Relaxed crystal structures

V3Mo3Ge2 (R32), relaxed in r2SCAN:
{"group": "R32", "cell": {"a": 6.833, "c": 8.354}, "sites": [["V", "9d", 0.2529, 0, 0], ["Mo", "9e", 0.7519, 0, 0.5], ["Ge", "6c", 0, 0, 0.2417]]}

Ta3W3Ge2 (R32), relaxed in r2SCAN:
{"group": "R32", "cell": {"a": 7.126, "c": 8.752}, "sites": [["Ta", "9d", 0.252, 0, 0], ["W", "9e", 0.7517, 0, 0.5], ["Ge", "6c", 0, 0, 0.2472]]}

TaW4Ge2Si (I4/mcm), relaxed in r2SCAN:
{"group": "I4/mcm", "cell": {"a": 9.761, "c": 5.065}, "sites": [["Ta", "4b", 0, 0.5, 0.25], ["W", "16k", 0.0683, 0.2223, 0], ["Si", "4a", 0, 0, 0.25], ["Ge", "8h", 0.1734, 0.6734, 0]]}

Ta3Re2GeSi2 (Cmcm), relaxed in r2SCAN:
{"group": "Cmcm", "cell": {"a": 3.923, "b": 10.066, "c": 12.632}, "sites": [["Ta", "8f", 0, 0.4339, 0.1153], ["Ta", "4c", 0, 0.1492, 0.25], ["Re", "8f", 0, 0.7207, 0.0814], ["Si", "8f", 0, 0.1005, 0.0459], ["Ge", "4c", 0, 0.8565, 0.25]]}

Ta4Re2GeB (P4/mmm), relaxed in r2SCAN:
{"group": "P4/mmm", "cell": {"a": 4.039, "c": 7.569}, "sites": [["Ge", "1a", 0, 0, 0], ["B", "1d", 0.5, 0.5, 0.5], ["Re", "1b", 0, 0, 0.5], ["Re", "1c", 0.5, 0.5, 0], ["Ta", "4i", 0, 0.5, 0.2658]]}

Ta4Re2AlGe (P4/mmm), no spin, relaxed in r2SCAN:
{"group": "P4/mmm", "cell": {"a": 4.629, "c": 6.074}, "sites": [["Ge", "1a", 0, 0, 0], ["Al", "1d", 0.5, 0.5, 0.5], ["Re", "1b", 0, 0, 0.5], ["Re", "1c", 0.5, 0.5, 0], ["Ta", "4i", 0, 0.5, 0.2493]]}

Ta2W4GeB (Pmmm), relaxed in r2SCAN:
{"group": "Pmmm", "cell": {"a": 4.924, "b": 4.926, "c": 4.941}, "sites": [["Ge", "1a", 0, 0, 0], ["B", "1h", 0.5, 0.5, 0.5], ["Ta", "2j", 0.2521, 0, 0.5], ["W", "2o", 0.5, 0.2535, 0], ["W", "2r", 0, 0.5, 0.2521]]}

TaW5BeGe (Pmm2), relaxed in r2SCAN:
{"group": "Pmm2", "cell": {"a": 4.94, "b": 4.945, "c": 4.933}, "sites": [["Ge", "1a", 0, 0, 0], ["Be", "1d", 0.5, 0.5, 0.4988], ["W", "2e", 0.2526, 0, 0.5003], ["W", "2h", 0.5, 0.2522, -0.0024], ["Ta", "1b", 0, 0.5, 0.252], ["W", "1b", 0, 0.5, 0.7483]]}

LiW6Ge (Pm-3), relaxed in r2SCAN:
{"group": "Pm-3", "cell": {"a": 4.938}, "sites": [["Ge", "1a", 0, 0, 0], ["Li", "1b", 0.5, 0.5, 0.5], ["W", "6f", 0.2523, 0, 0.5]]}
